Relaxed structures from a DFT study of the recoil ejection of Cu from the surface of initially bare Cu(111), then modified (added F: 1.5 per nm²)

They can include metastable forms, forms that only their symmetry keeps from distorting, and reference structures, such as a clean host or a free molecule. Many lattices were held, and may come from another functional. Learned potentials proposed many of the starting structures, and made any amorphous part.

A slab (60 Cu and 1 F atoms), relaxed in r2SCAN with the first 24 atoms held:
61
Lattice="8.7209 0 0 -4.3605 7.5525 0 0 0 23.6" pbc="T T F"
Cu 2.907 0 2
Cu 7.267 0 2
Cu 0.727 1.259 2
Cu 5.087 1.259 2
Cu -1.454 2.518 2
Cu 2.907 2.518 2
Cu 0.727 3.776 2
Cu 5.087 3.776 2
Cu -1.454 5.035 2
Cu 2.907 5.035 2
Cu -3.634 6.294 2
Cu 0.727 6.294 2
Cu 1.454 0 4.055
Cu 5.814 0 4.055
Cu -0.727 1.259 4.055
Cu 3.634 1.259 4.055
Cu 1.453 2.518 4.055
Cu 5.814 2.518 4.055
Cu -0.727 3.776 4.055
Cu 3.634 3.776 4.055
Cu -2.907 5.035 4.055
Cu 1.453 5.035 4.055
Cu -0.727 6.294 4.055
Cu 3.634 6.294 4.055
Cu 2.181 1.252 6.133
Cu 6.541 1.258 6.118
Cu 0.006 2.507 6.142
Cu -2.179 3.781 6.15
Cu 2.18 3.777 6.118
Cu -0.008 5.037 6.134
Cu 4.364 5.038 6.149
Cu 2.169 6.293 6.141
Cu -4.354 7.547 6.134
Cu -0.006 7.549 6.133
Cu 4.366 2.527 6.15
Cu -2.181 6.292 6.172
Cu 7.269 0 8.18
Cu 0.734 1.242 8.243
Cu 5.088 1.256 8.179
Cu -1.452 2.515 8.187
Cu 2.904 2.517 8.179
Cu 0.726 3.778 8.18
Cu 5.095 3.79 8.25
Cu 2.904 5.035 8.186
Cu 0.709 6.292 8.242
Cu -1.457 5.04 8.258
Cu -3.628 6.294 8.258
Cu -1.457 7.546 8.254
Cu 5.819 0.004 10.24
Cu 3.645 1.278 10.23
Cu 7.976 1.252 10.245
Cu 1.454 2.525 10.24
Cu 5.815 2.497 10.247
Cu -0.711 3.738 10.236
Cu 3.614 3.767 10.247
Cu 1.456 5.017 10.245
Cu 3.592 6.288 10.236
Cu 1.411 0.059 10.333
Cu 5.775 4.967 10.328
Cu -0.656 6.286 10.333
F -2.176 6.307 11.728
